Relaxed structures from a DFT study of these cases:
- bis(tert-butylimido)bis(dimethylamido)molybdenum adsorbed on a full inhibitor layer of ethanol (bound by EtOH → C2H5O* + ½ H2; 6.7 per nm²) on bare TiN(100)
- the reaction Mo(NtBu)2(NMe2)2 → Mo(NtBu)2(NMe2)* + NMe2* (Mo(NtBu)2(NMe2)2 = bis(tert-butylimido)bis(dimethylamido)molybdenum) at a full inhibitor layer of ethanol (bound by EtOH → C2H5O* + ½ H2; 6.7 per nm²) on bare TiN(100)
- the reaction [C2H5O]* + Mo(NtBu)2(NMe2)2 → NMe2* + [C2H5O]Mo(NtBu)2(NMe2) (Mo(NtBu)2(NMe2)2 = bis(tert-butylimido)bis(dimethylamido)molybdenum) at a full inhibitor layer of ethanol (bound by EtOH → C2H5O* + ½ H2; 6.7 per nm²) on bare TiN(100)
- bis(tert-butylimido)bis(dimethylamido)molybdenum adsorbed on a full inhibitor layer of ethanol (bound by EtOH → C2H5O* + ½ H2; 6.7 per nm²), less one molecule per cell, on bare TiN(100)
- the reaction Mo(NtBu)2(NMe2)2 → Mo(NtBu)2(NMe2)* + NMe2* (Mo(NtBu)2(NMe2)2 = bis(tert-butylimido)bis(dimethylamido)molybdenum) at a full inhibitor layer of ethanol (bound by EtOH → C2H5O* + ½ H2; 6.7 per nm²), less one molecule per cell, on bare TiN(100)
- the reaction [C2H5O]* + Mo(NtBu)2(NMe2)2 → NMe2* + [C2H5O]Mo(NtBu)2(NMe2) (Mo(NtBu)2(NMe2)2 = bis(tert-butylimido)bis(dimethylamido)molybdenum) at a full inhibitor layer of ethanol (bound by EtOH → C2H5O* + ½ H2; 6.7 per nm²), less one molecule per cell, on bare TiN(100)

They can include metastable forms and reference structures, such as a clean host or a free molecule. Learned potentials proposed many of the starting structures, and made any amorphous part.

A slab (C36H90MoN84O12Ti80), relaxed in r2SCAN+rVV10 with the first 80 atoms held:
303
Lattice="13.3585 0 0 0 13.3585 0 0 0 32.5" pbc="T T F"
N 0 0 6
N 6.679 0 6
Ti 4.676 0.668 6
Ti 11.355 0.668 6
N 2.672 1.336 6
N 9.351 1.336 6
Ti 0.668 2.004 6
Ti 7.347 2.004 6
N 5.343 2.672 6
N 12.023 2.672 6
Ti 3.34 3.34 6
Ti 10.019 3.34 6
N 1.336 4.008 6
N 8.015 4.008 6
Ti 6.011 4.676 6
Ti 12.691 4.676 6
N 4.008 5.343 6
N 10.687 5.343 6
Ti 2.004 6.011 6
Ti 8.683 6.011 6
N 0 6.679 6
N 6.679 6.679 6
Ti 4.676 7.347 6
Ti 11.355 7.347 6
N 2.672 8.015 6
N 9.351 8.015 6
Ti 0.668 8.683 6
Ti 7.347 8.683 6
N 5.343 9.351 6
N 12.023 9.351 6
Ti 3.34 10.019 6
Ti 10.019 10.019 6
N 1.336 10.687 6
N 8.015 10.687 6
Ti 6.011 11.355 6
Ti 12.691 11.355 6
N 4.008 12.023 6
N 10.687 12.023 6
Ti 2.004 12.691 6
Ti 8.683 12.691 6
Ti 0 0 8.112
Ti 6.679 0 8.112
N 4.676 0.668 8.112
N 11.355 0.668 8.112
Ti 2.672 1.336 8.112
Ti 9.351 1.336 8.112
N 0.668 2.004 8.112
N 7.347 2.004 8.112
Ti 5.343 2.672 8.112
Ti 12.023 2.672 8.112
N 3.34 3.34 8.112
N 10.019 3.34 8.112
Ti 1.336 4.008 8.112
Ti 8.015 4.008 8.112
N 6.011 4.676 8.112
N 12.691 4.676 8.112
Ti 4.008 5.343 8.112
Ti 10.687 5.343 8.112
N 2.004 6.011 8.112
N 8.683 6.011 8.112
Ti 0 6.679 8.112
Ti 6.679 6.679 8.112
N 4.676 7.347 8.112
N 11.355 7.347 8.112
Ti 2.672 8.015 8.112
Ti 9.351 8.015 8.112
N 0.668 8.683 8.112
N 7.347 8.683 8.112
Ti 5.343 9.351 8.112
Ti 12.023 9.351 8.112
N 3.34 10.019 8.112
N 10.019 10.019 8.112
Ti 1.336 10.687 8.112
Ti 8.015 10.687 8.112
N 6.011 11.355 8.112
N 12.691 11.355 8.112
Ti 4.008 12.023 8.112
Ti 10.687 12.023 8.112
N 2.004 12.691 8.112
N 8.683 12.691 8.112
Ti 4.67 0.642 10.222
Ti 11.35 0.679 10.219
N 9.347 1.333 10.243
Ti 0.667 2.007 10.216
Ti 7.346 2.002 10.231
N 5.346 2.673 10.245
Ti 3.343 3.329 10.223
Ti 10.026 3.366 10.221
N 1.334 4.02 10.235
Ti 12.653 4.646 10.213
Ti 6.02 4.711 10.224
Ti 2.042 6.038 10.215
Ti 8.675 5.976 10.223
N 0.003 6.668 10.234
Ti 4.671 7.318 10.22
Ti 11.351 7.359 10.224
N 9.349 8.013 10.246
Ti 0.668 8.683 10.215
Ti 7.35 8.684 10.229
N 5.347 9.352 10.243
Ti 3.343 10.009 10.217
Ti 10.025 10.045 10.223
N 1.333 10.699 10.233
Ti 12.65 11.325 10.211
Ti 6.019 11.391 10.223
Ti 8.674 12.649 10.225
Ti 2.043 12.719 10.21
N 0.003 13.347 10.232
N 6.682 0.005 10.264
N 2.675 1.342 10.256
N 12.019 2.666 10.257
N 8.013 4.001 10.263
N 4.011 5.336 10.266
N 10.684 5.351 10.264
N 6.683 6.685 10.262
N 2.675 8.02 10.254
N 12.019 9.345 10.258
N 8.012 10.679 10.268
N 4.011 12.016 10.263
N 10.682 12.028 10.265
Ti 13.356 0.014 12.199
Ti 9.354 1.34 12.211
Ti 5.341 2.669 12.217
Ti 1.332 3.992 12.21
Ti 0 6.699 12.202
Ti 9.357 8.018 12.218
Ti 5.34 9.35 12.21
Ti 1.338 10.672 12.203
N 4.67 0.683 12.316
N 11.361 0.674 12.293
N 0.665 2.002 12.293
N 7.347 2 12.308
N 3.332 3.33 12.31
N 10.025 3.323 12.31
N 6.018 4.666 12.306
N 12.705 4.674 12.305
N 1.988 6.012 12.323
N 8.683 6.02 12.308
N 4.674 7.362 12.311
N 11.364 7.359 12.315
N 0.669 8.684 12.292
N 7.346 8.682 12.303
N 3.334 10.009 12.303
N 10.027 10.005 12.324
N 6.006 11.344 12.299
N 12.705 11.359 12.308
N 1.985 12.691 12.311
N 8.68 12.697 12.306
Ti 10.709 5.328 12.532
Ti 3.99 5.354 12.536
Ti 3.986 12.031 12.532
Ti 10.699 12.015 12.539
Ti 2.665 1.345 12.565
Ti 12.031 2.661 12.592
Ti 8.006 4.006 12.572
Ti 6.695 6.681 12.578
Ti 2.671 8.027 12.561
Ti 12.032 9.35 12.574
Ti 8.003 10.673 12.611
Ti 6.69 13.353 12.575
O 6.649 0.095 14.386
O 2.506 1.297 14.386
O 12.089 2.642 14.39
O 8.047 3.897 14.374
O 4.017 5.177 14.357
O 10.734 5.482 14.354
O 6.668 6.798 14.382
O 2.552 8.002 14.379
O 12.232 9.443 14.392
O 7.957 10.644 14.385
O 3.954 11.867 14.351
O 10.7 12.222 14.36
H 10.544 0.878 14.71
H 4.427 3.202 14.71
H 10.411 7.467 14.742
H 4.284 9.896 14.804
H 0.032 4.9 14.92
H 0.813 9.881 14.909
H 0.619 0.76 14.989
H 1.182 3.529 15.045
H 13.017 11.246 14.953
C 4.633 4.197 15.148
H 5.719 4.362 15.138
H 1.971 6.181 15.087
H 0.726 7.459 15.143
H 6.295 8.662 15.122
H 1.862 12.841 15.068
H 9.11 13.262 15.115
C 10.209 13.279 15.141
C 1.677 0.551 15.239
H 4.9 0.733 15.229
H 6.211 1.932 15.17
H 8.459 2.097 15.246
C 10.218 6.478 15.194
H 4.945 7.508 15.213
C 13.138 10.176 15.178
C 4.503 10.901 15.204
H 5.59 11.037 15.221
C 5.983 0.87 15.35
H 9.777 3.286 15.253
H 9.129 6.347 15.276
C 1.801 7.243 15.29
C 6.031 7.613 15.332
C 8.694 3.164 15.377
C 0.33 4.036 15.516
C 12.509 3.095 15.642
H 10.162 9.938 15.602
C 8.139 10.631 15.766
H 8.962 8.663 15.875
H 11.674 3.617 16.126
C 9.25 9.681 16.141
H 8.347 11.651 16.106
H 7.198 10.324 16.246
H 12.764 2.227 16.265
H 0.654 4.393 16.497
H 11.965 6.56 16.45
H 3.019 4.017 16.567
C 4.093 4.206 16.565
C 10.884 6.443 16.557
H 2.841 10.838 16.577
C 3.921 11.001 16.6
C 10.717 13.192 16.568
H 11.81 13.203 16.581
C 6.42 0.486 16.749
C 1.943 0.894 16.692
C 6.454 7.25 16.743
C 2.211 7.568 16.711
C 12.913 9.94 16.659
C 8.254 3.629 16.752
H 3.273 7.353 16.843
H 2.99 0.702 16.933
H 7.487 0.671 16.893
H 1.734 1.946 16.894
H 7.184 3.464 16.898
H 8.451 4.696 16.869
H 7.528 7.392 16.879
H 2.045 8.623 16.933
H 12.969 8.876 16.897
H 6.232 12.786 16.934
H 4.275 5.17 17.042
H 6.223 6.204 16.953
H 11.933 10.31 16.96
H 4.111 11.986 17.03
H 10.358 0.687 17.15
H 10.684 5.497 17.065
H 10.378 12.274 17.052
H 4.578 3.428 17.161
H 10.511 7.255 17.184
H 9.44 9.715 17.217
H 0.315 10.466 17.243
H 1.32 0.281 17.348
H 4.369 10.245 17.254
H 1.644 6.969 17.428
H 5.868 1.067 17.493
H 8.795 3.087 17.533
H 5.935 7.874 17.477
H 7.18 10.915 18.472
H 8.213 12.31 18.841
H 8.025 6.042 18.88
H 4.084 6.623 18.899
H 3.212 8.855 19.028
H 9.112 8.319 19.056
C 7.83 11.361 19.228
H 8.669 10.687 19.402
H 9.504 5.292 19.505
H 5.241 12.212 19.501
H 10.599 7.592 19.7
C 8.549 5.741 19.788
H 6.313 0.188 19.964
C 4.379 6.666 19.956
C 9.621 8.001 19.968
H 5.278 6.065 20.088
C 3.487 8.896 20.091
H 7.947 4.989 20.301
H 3.722 9.929 20.347
C 5.91 12.581 20.282
N 4.62 8.034 20.362
H 3.565 6.21 20.539
C 7.047 11.58 20.525
H 9.768 8.876 20.604
C 8.774 6.956 20.696
H 2.602 8.59 20.669
N 7.491 7.508 21.034
N 6.472 10.336 20.958
H 5.33 12.726 21.195
H 8.42 13.061 21.327
Mo 6.195 8.649 21.367
C 7.982 12.104 21.621
H 10.453 6.089 21.767
H 8.787 11.389 21.799
C 9.475 6.522 21.99
H 8.875 5.776 22.514
H 9.612 7.38 22.65
H 7.434 12.244 22.554
N 5.888 8.597 23.309
H 6.477 6.595 23.499
H 5.316 10.604 23.491
C 6.121 7.417 24.117
C 5.431 9.715 24.108
H 5.2 7.095 24.622
H 4.464 9.495 24.582
H 6.871 7.617 24.896
H 6.146 9.937 24.914

A slab (C36H90MoN84O12Ti80), relaxed in r2SCAN+rVV10 with the first 80 atoms held:
303
Lattice="13.3585 0 0 0 13.3585 0 0 0 32.5" pbc="T T F"
N 0 0 6
N 6.679 0 6
Ti 4.676 0.668 6
Ti 11.355 0.668 6
N 2.672 1.336 6
N 9.351 1.336 6
Ti 0.668 2.004 6
Ti 7.347 2.004 6
N 5.343 2.672 6
N 12.023 2.672 6
Ti 3.34 3.34 6
Ti 10.019 3.34 6
N 1.336 4.008 6
N 8.015 4.008 6
Ti 6.011 4.676 6
Ti 12.691 4.676 6
N 4.008 5.343 6
N 10.687 5.343 6
Ti 2.004 6.011 6
Ti 8.683 6.011 6
N 0 6.679 6
N 6.679 6.679 6
Ti 4.676 7.347 6
Ti 11.355 7.347 6
N 2.672 8.015 6
N 9.351 8.015 6
Ti 0.668 8.683 6
Ti 7.347 8.683 6
N 5.343 9.351 6
N 12.023 9.351 6
Ti 3.34 10.019 6
Ti 10.019 10.019 6
N 1.336 10.687 6
N 8.015 10.687 6
Ti 6.011 11.355 6
Ti 12.691 11.355 6
N 4.008 12.023 6
N 10.687 12.023 6
Ti 2.004 12.691 6
Ti 8.683 12.691 6
Ti 0 0 8.112
Ti 6.679 0 8.112
N 4.676 0.668 8.112
N 11.355 0.668 8.112
Ti 2.672 1.336 8.112
Ti 9.351 1.336 8.112
N 0.668 2.004 8.112
N 7.347 2.004 8.112
Ti 5.343 2.672 8.112
Ti 12.023 2.672 8.112
N 3.34 3.34 8.112
N 10.019 3.34 8.112
Ti 1.336 4.008 8.112
Ti 8.015 4.008 8.112
N 6.011 4.676 8.112
N 12.691 4.676 8.112
Ti 4.008 5.343 8.112
Ti 10.687 5.343 8.112
N 2.004 6.011 8.112
N 8.683 6.011 8.112
Ti 0 6.679 8.112
Ti 6.679 6.679 8.112
N 4.676 7.347 8.112
N 11.355 7.347 8.112
Ti 2.672 8.015 8.112
Ti 9.351 8.015 8.112
N 0.668 8.683 8.112
N 7.347 8.683 8.112
Ti 5.343 9.351 8.112
Ti 12.023 9.351 8.112
N 3.34 10.019 8.112
N 10.019 10.019 8.112
Ti 1.336 10.687 8.112
Ti 8.015 10.687 8.112
N 6.011 11.355 8.112
N 12.691 11.355 8.112
Ti 4.008 12.023 8.112
Ti 10.687 12.023 8.112
N 2.004 12.691 8.112
N 8.683 12.691 8.112
Ti 4.67 0.642 10.222
Ti 11.349 0.679 10.219
N 9.347 1.333 10.243
Ti 0.667 2.007 10.216
Ti 7.346 2.002 10.231
N 5.346 2.673 10.245
Ti 3.343 3.33 10.224
Ti 10.026 3.366 10.221
N 1.333 4.02 10.235
Ti 12.653 4.646 10.213
Ti 6.02 4.711 10.224
Ti 2.042 6.038 10.215
Ti 8.675 5.976 10.224
N 0.003 6.669 10.234
Ti 4.671 7.319 10.221
Ti 11.35 7.36 10.224
N 9.349 8.013 10.246
Ti 0.668 8.684 10.215
Ti 7.35 8.684 10.229
N 5.347 9.352 10.243
Ti 3.343 10.009 10.218
Ti 10.024 10.044 10.223
N 1.333 10.699 10.233
Ti 12.65 11.325 10.211
Ti 6.019 11.39 10.224
Ti 8.674 12.649 10.225
Ti 2.043 12.719 10.21
N 0.003 13.348 10.232
N 6.682 0.005 10.264
N 2.675 1.342 10.256
N 12.019 2.666 10.257
N 8.013 4.001 10.263
N 4.011 5.336 10.266
N 10.684 5.351 10.265
N 6.683 6.686 10.262
N 2.675 8.02 10.254
N 12.019 9.345 10.258
N 8.012 10.679 10.268
N 4.011 12.016 10.263
N 10.682 12.029 10.265
Ti 13.355 0.014 12.199
Ti 9.354 1.34 12.211
Ti 5.341 2.669 12.216
Ti 1.332 3.993 12.211
Ti 0 6.699 12.202
Ti 9.357 8.018 12.219
Ti 5.34 9.35 12.21
Ti 1.339 10.672 12.203
N 4.67 0.683 12.316
N 11.361 0.675 12.293
N 0.665 2.002 12.293
N 7.347 1.999 12.308
N 3.333 3.33 12.311
N 10.026 3.323 12.311
N 6.018 4.666 12.307
N 12.705 4.674 12.306
N 1.988 6.013 12.323
N 8.683 6.021 12.307
N 4.674 7.362 12.312
N 11.365 7.36 12.315
N 0.669 8.684 12.293
N 7.346 8.683 12.302
N 3.334 10.01 12.304
N 10.026 10.005 12.325
N 6.006 11.344 12.3
N 12.705 11.359 12.308
N 1.984 12.691 12.311
N 8.68 12.697 12.307
Ti 10.709 5.328 12.532
Ti 3.99 5.354 12.538
Ti 3.986 12.031 12.535
Ti 10.699 12.016 12.54
Ti 2.664 1.345 12.565
Ti 12.031 2.662 12.594
Ti 8.006 4.006 12.572
Ti 6.695 6.681 12.579
Ti 2.671 8.026 12.562
Ti 12.031 9.351 12.575
Ti 8.003 10.673 12.613
Ti 6.69 13.352 12.573
O 6.65 0.096 14.385
O 2.507 1.298 14.386
O 12.089 2.642 14.391
O 8.047 3.898 14.374
O 4.016 5.179 14.358
O 10.732 5.485 14.353
O 6.669 6.8 14.384
O 2.554 8.002 14.38
O 12.233 9.444 14.393
O 7.955 10.639 14.387
O 3.954 11.87 14.352
O 10.697 12.225 14.361
H 10.531 0.881 14.706
H 4.395 3.201 14.728
H 10.403 7.47 14.736
H 4.266 9.899 14.818
H 0.03 4.899 14.929
H 0.813 9.887 14.908
H 13.016 11.251 14.947
H 0.622 0.765 14.996
H 1.18 3.529 15.052
H 5.71 4.344 15.135
H 1.973 6.185 15.096
H 0.729 7.464 15.148
H 6.275 8.662 15.119
H 1.866 12.847 15.083
H 9.099 13.259 15.109
C 10.198 13.282 15.138
C 1.68 0.558 15.246
H 4.9 0.747 15.218
H 6.216 1.941 15.153
C 4.622 4.196 15.155
C 10.217 6.482 15.193
H 4.94 7.491 15.217
C 13.138 10.182 15.176
C 4.493 10.905 15.212
H 5.581 11.033 15.231
C 5.983 0.881 15.34
H 8.468 2.106 15.257
H 9.78 3.3 15.252
H 9.129 6.347 15.281
C 1.804 7.248 15.296
C 6.025 7.611 15.333
C 8.699 3.175 15.38
C 0.327 4.034 15.523
C 12.507 3.091 15.645
H 10.167 9.98 15.607
C 8.13 10.632 15.769
H 8.995 8.682 15.891
H 11.671 3.611 16.13
C 9.261 9.708 16.149
H 8.313 11.657 16.108
H 7.194 10.304 16.244
H 12.762 2.222 16.266
H 11.971 6.583 16.437
H 0.649 4.388 16.506
H 3.018 4.06 16.591
C 4.095 4.231 16.576
C 10.892 6.452 16.551
H 2.829 10.86 16.585
C 3.91 11.019 16.607
C 10.703 13.2 16.566
H 11.796 13.21 16.582
C 6.415 0.507 16.745
C 1.949 0.914 16.695
C 6.457 7.257 16.744
C 2.214 7.578 16.715
C 12.914 9.953 16.659
C 8.261 3.647 16.753
H 2.996 0.722 16.937
H 7.483 0.69 16.89
H 1.743 1.968 16.888
H 7.193 3.472 16.906
H 8.449 4.715 16.861
H 3.275 7.359 16.851
H 7.527 7.423 16.88
H 2.051 8.634 16.933
H 12.977 8.891 16.903
H 6.222 12.809 16.937
H 4.299 5.197 17.04
H 6.25 6.205 16.953
H 11.932 10.319 16.957
H 4.102 12.008 17.027
H 10.342 0.697 17.145
H 10.707 5.501 17.055
H 10.362 12.284 17.054
H 4.573 3.451 17.176
H 10.513 7.256 17.185
H 9.451 9.754 17.225
H 0.312 10.489 17.238
H 4.355 10.269 17.268
H 1.325 0.308 17.358
H 1.643 6.983 17.434
H 5.863 1.097 17.482
H 8.811 3.116 17.535
H 5.924 7.867 17.481
H 7.251 10.946 18.453
H 8.092 6.079 18.863
H 4.091 6.586 18.935
H 8.195 12.395 18.853
H 3.236 8.817 19.039
H 9.099 8.387 19.066
C 7.857 11.424 19.225
H 8.728 10.798 19.416
H 5.218 12.117 19.437
H 9.602 5.366 19.459
H 10.62 7.706 19.682
C 8.636 5.78 19.76
H 6.189 0.154 19.941
C 4.409 6.642 19.985
C 9.63 8.073 19.966
H 5.309 6.042 20.107
C 3.528 8.878 20.096
C 5.841 12.52 20.238
H 8.064 4.999 20.266
H 3.771 9.915 20.326
N 4.66 8.016 20.368
C 7.033 11.591 20.504
H 3.606 6.196 20.591
H 9.75 8.942 20.616
C 8.831 6.985 20.686
H 2.651 8.59 20.695
N 6.524 10.315 20.925
N 7.533 7.486 21.052
H 5.229 12.618 21.137
H 8.3 13.147 21.332
Mo 6.239 8.637 21.361
C 7.909 12.169 21.622
H 10.553 6.164 21.721
H 8.749 11.501 21.823
C 9.562 6.554 21.963
H 8.998 5.775 22.479
H 7.331 12.28 22.54
H 9.674 7.404 22.639
N 5.922 8.612 23.302
H 5.21 10.581 23.392
H 6.659 6.671 23.585
C 5.367 9.724 24.045
C 6.21 7.479 24.158
H 4.403 9.456 24.5
H 5.294 7.099 24.633
H 6.041 10.025 24.86
H 6.901 7.764 24.965

A slab (C34H85MoN84O11Ti80), relaxed in r2SCAN+rVV10 with the first 80 atoms held:
295
Lattice="13.3585 0 0 0 13.3585 0 0 0 32.5" pbc="T T F"
N 0 0 6
N 6.679 0 6
Ti 4.676 0.668 6
Ti 11.355 0.668 6
N 2.672 1.336 6
N 9.351 1.336 6
Ti 0.668 2.004 6
Ti 7.347 2.004 6
N 5.343 2.672 6
N 12.023 2.672 6
Ti 3.34 3.34 6
Ti 10.019 3.34 6
N 1.336 4.008 6
N 8.015 4.008 6
Ti 6.011 4.676 6
Ti 12.691 4.676 6
N 4.008 5.343 6
N 10.687 5.343 6
Ti 2.004 6.011 6
Ti 8.683 6.011 6
N 0 6.679 6
N 6.679 6.679 6
Ti 4.676 7.347 6
Ti 11.355 7.347 6
N 2.672 8.015 6
N 9.351 8.015 6
Ti 0.668 8.683 6
Ti 7.347 8.683 6
N 5.343 9.351 6
N 12.023 9.351 6
Ti 3.34 10.019 6
Ti 10.019 10.019 6
N 1.336 10.687 6
N 8.015 10.687 6
Ti 6.011 11.355 6
Ti 12.691 11.355 6
N 4.008 12.023 6
N 10.687 12.023 6
Ti 2.004 12.691 6
Ti 8.683 12.691 6
Ti 0 0 8.112
Ti 6.679 0 8.112
N 4.676 0.668 8.112
N 11.355 0.668 8.112
Ti 2.672 1.336 8.112
Ti 9.351 1.336 8.112
N 0.668 2.004 8.112
N 7.347 2.004 8.112
Ti 5.343 2.672 8.112
Ti 12.023 2.672 8.112
N 3.34 3.34 8.112
N 10.019 3.34 8.112
Ti 1.336 4.008 8.112
Ti 8.015 4.008 8.112
N 6.011 4.676 8.112
N 12.691 4.676 8.112
Ti 4.008 5.343 8.112
Ti 10.687 5.343 8.112
N 2.004 6.011 8.112
N 8.683 6.011 8.112
Ti 0 6.679 8.112
Ti 6.679 6.679 8.112
N 4.676 7.347 8.112
N 11.355 7.347 8.112
Ti 2.672 8.015 8.112
Ti 9.351 8.015 8.112
N 0.668 8.683 8.112
N 7.347 8.683 8.112
Ti 5.343 9.351 8.112
Ti 12.023 9.351 8.112
N 3.34 10.019 8.112
N 10.019 10.019 8.112
Ti 1.336 10.687 8.112
Ti 8.015 10.687 8.112
N 6.011 11.355 8.112
N 12.691 11.355 8.112
Ti 4.008 12.023 8.112
Ti 10.687 12.023 8.112
N 2.004 12.691 8.112
N 8.683 12.691 8.112
Ti 4.675 0.64 10.223
Ti 11.362 0.71 10.216
N 9.349 1.332 10.243
Ti 0.67 2.006 10.222
Ti 7.352 2.008 10.229
N 5.346 2.673 10.246
Ti 3.34 3.333 10.227
Ti 10.025 3.366 10.225
N 1.333 4.021 10.239
Ti 12.652 4.64 10.218
Ti 6.017 4.712 10.223
Ti 2.042 6.04 10.22
Ti 8.678 5.978 10.228
N 0.003 6.668 10.237
Ti 4.667 7.319 10.222
Ti 11.353 7.361 10.222
N 9.346 8.005 10.236
Ti 0.667 8.685 10.22
Ti 7.346 8.68 10.222
N 5.342 9.35 10.244
Ti 3.335 10.009 10.222
Ti 10.02 10.018 10.22
N 1.339 10.699 10.232
Ti 12.681 11.315 10.217
Ti 6.015 11.384 10.22
N 10.683 12.033 10.237
Ti 2.041 12.723 10.213
Ti 8.645 12.657 10.21
N 0.002 13.349 10.237
N 6.678 0.006 10.264
N 2.676 1.343 10.259
N 12.02 2.67 10.264
N 8.013 4.002 10.264
N 4.01 5.337 10.268
N 10.684 5.352 10.266
N 6.681 6.684 10.264
N 2.673 8.021 10.257
N 12.021 9.346 10.254
N 8.011 10.677 10.257
N 4.01 12.016 10.266
Ti 13.351 0.016 12.209
Ti 9.359 1.332 12.215
Ti 5.342 2.668 12.215
Ti 1.33 3.994 12.218
Ti 13.355 6.704 12.206
Ti 9.361 8.026 12.217
Ti 5.34 9.35 12.212
Ti 1.328 10.68 12.211
Ti 10.691 12.005 12.211
N 4.674 0.681 12.315
N 11.349 0.652 12.347
N 0.664 2.003 12.298
N 7.349 1.999 12.301
N 3.335 3.333 12.313
N 10.028 3.323 12.311
N 6.018 4.665 12.311
N 12.7 4.678 12.313
N 1.988 6.017 12.329
N 8.682 6.017 12.303
N 4.67 7.364 12.312
N 11.363 7.365 12.312
N 0.66 8.688 12.308
N 7.346 8.688 12.307
N 3.334 10.011 12.305
N 10.032 10.015 12.309
N 6.016 11.336 12.303
N 12.693 11.367 12.341
N 1.986 12.692 12.323
N 8.698 12.689 12.323
Ti 10.709 5.336 12.539
Ti 3.991 5.354 12.549
Ti 3.993 12.031 12.537
Ti 2.667 1.344 12.569
Ti 12.026 2.66 12.608
Ti 8.009 4.006 12.564
Ti 6.695 6.68 12.573
Ti 2.671 8.032 12.577
Ti 12.023 9.357 12.586
Ti 8.006 10.666 12.555
Ti 6.7 13.35 12.559
O 6.676 0.098 14.372
O 2.553 1.328 14.384
O 12.109 2.651 14.41
O 8.067 3.869 14.367
O 4.021 5.2 14.364
O 10.699 5.524 14.358
O 6.684 6.809 14.372
O 2.558 8.035 14.398
O 12.136 9.448 14.413
O 8.137 10.655 14.365
O 4.013 11.86 14.353
H 10.174 7.48 14.738
H 0.104 4.941 14.813
H 4.378 9.89 14.783
H 4.314 3.243 14.882
H 1.255 3.563 14.945
H 10.031 11.195 14.94
H 4.901 0.742 15.146
H 8.53 2.012 15.105
H 5.709 4.338 15.125
H 2.028 6.215 15.139
H 0.732 7.44 15.125
H 6.4 8.701 15.09
H 0.688 9.848 15.052
H 12.924 11.223 15.074
H 6.221 1.932 15.153
H 9.808 3.241 15.219
C 4.617 4.252 15.212
C 10.077 6.47 15.187
C 4.558 10.892 15.209
H 2.039 12.898 15.222
H 0.778 0.799 15.257
C 5.977 0.869 15.313
C 8.728 3.08 15.317
H 9.007 6.235 15.252
C 1.811 7.273 15.311
H 5.05 7.558 15.33
C 6.144 7.661 15.347
C 13.004 10.141 15.272
H 5.644 11.047 15.277
C 8.981 11.298 15.278
H 8.727 12.365 15.292
C 1.86 0.612 15.371
C 0.413 4.089 15.419
C 12.595 3.157 15.617
H 10.893 0.09 16.044
H 11.784 3.7 16.122
H 12.881 2.316 16.262
H 0.766 4.468 16.382
H 11.802 6.687 16.452
H 2.83 10.781 16.487
C 10.732 6.494 16.554
H 9.117 9.634 16.635
C 3.905 10.952 16.576
C 6.353 0.463 16.725
C 8.254 3.425 16.716
H 3.095 4.352 16.739
C 4.178 4.447 16.65
C 6.697 7.335 16.722
C 2.151 7.643 16.74
C 12.679 9.855 16.725
C 8.838 10.691 16.656
H 3.414 0.946 16.81
C 2.329 1.034 16.751
H 7.174 3.287 16.804
H 7.766 7.548 16.771
H 7.411 0.646 16.919
H 8.481 4.469 16.945
H 3.215 7.485 16.923
H 1.918 8.688 16.945
H 12.726 8.783 16.922
H 6.159 12.759 16.877
C 10.566 0.513 17.007
H 10.791 1.588 16.989
H 2.059 2.071 16.96
H 4.468 5.434 17.012
H 6.546 6.279 16.954
H 11.677 10.213 16.971
H 7.801 10.769 16.995
H 4.06 11.928 17.04
H 12.942 12.81 16.98
H 9.482 0.395 17.069
H 10.6 5.537 17.063
H 10.299 7.28 17.178
H 4.321 10.182 17.232
H 4.642 3.693 17.293
H 1.585 7.02 17.438
H 0.034 10.359 17.38
H 9.476 11.212 17.374
H 1.894 0.396 17.522
H 5.774 1.031 17.458
H 8.743 2.787 17.455
H 6.194 7.936 17.484
H 13.069 0.861 18.044
C 12.655 13.202 17.967
N 11.216 13.191 18.11
H 10.398 3.749 18.736
H 13.12 12.586 18.736
H 6.675 12.01 19.282
H 8.206 10.123 19.414
H 7.981 3.481 19.524
H 7.232 0.261 19.778
H 11.727 3.352 19.835
C 10.715 3.759 19.78
N 8.692 12.121 19.861
Mo 10.286 13.276 19.858
H 9.87 10.383 19.96
C 7.316 12.556 19.989
N 9.748 1.573 20.111
H 10.734 4.794 20.129
C 8.836 10.698 20.106
C 9.76 2.915 20.634
C 8.337 3.48 20.554
H 8.314 4.505 20.932
H 6.928 12.364 21.001
N 11.478 12.717 21.011
H 0.714 0.018 21.063
H 8.535 10.435 21.131
H 0.075 10.916 21.103
H 7.657 2.873 21.156
C 0.181 0.157 22.005
H 13.166 1.181 22.039
C 12.914 11.084 22.049
C 10.232 2.905 22.09
H 12.091 10.371 22.119
C 12.379 12.52 22.114
H 11.239 2.493 22.156
H 10.24 3.918 22.501
H 9.566 2.287 22.696
H 0.887 0.014 22.827
H 0.253 10.897 22.868
C 11.616 12.736 23.426
H 11.23 0.395 23.476
H 10.774 12.044 23.489
H 12.275 12.565 24.28
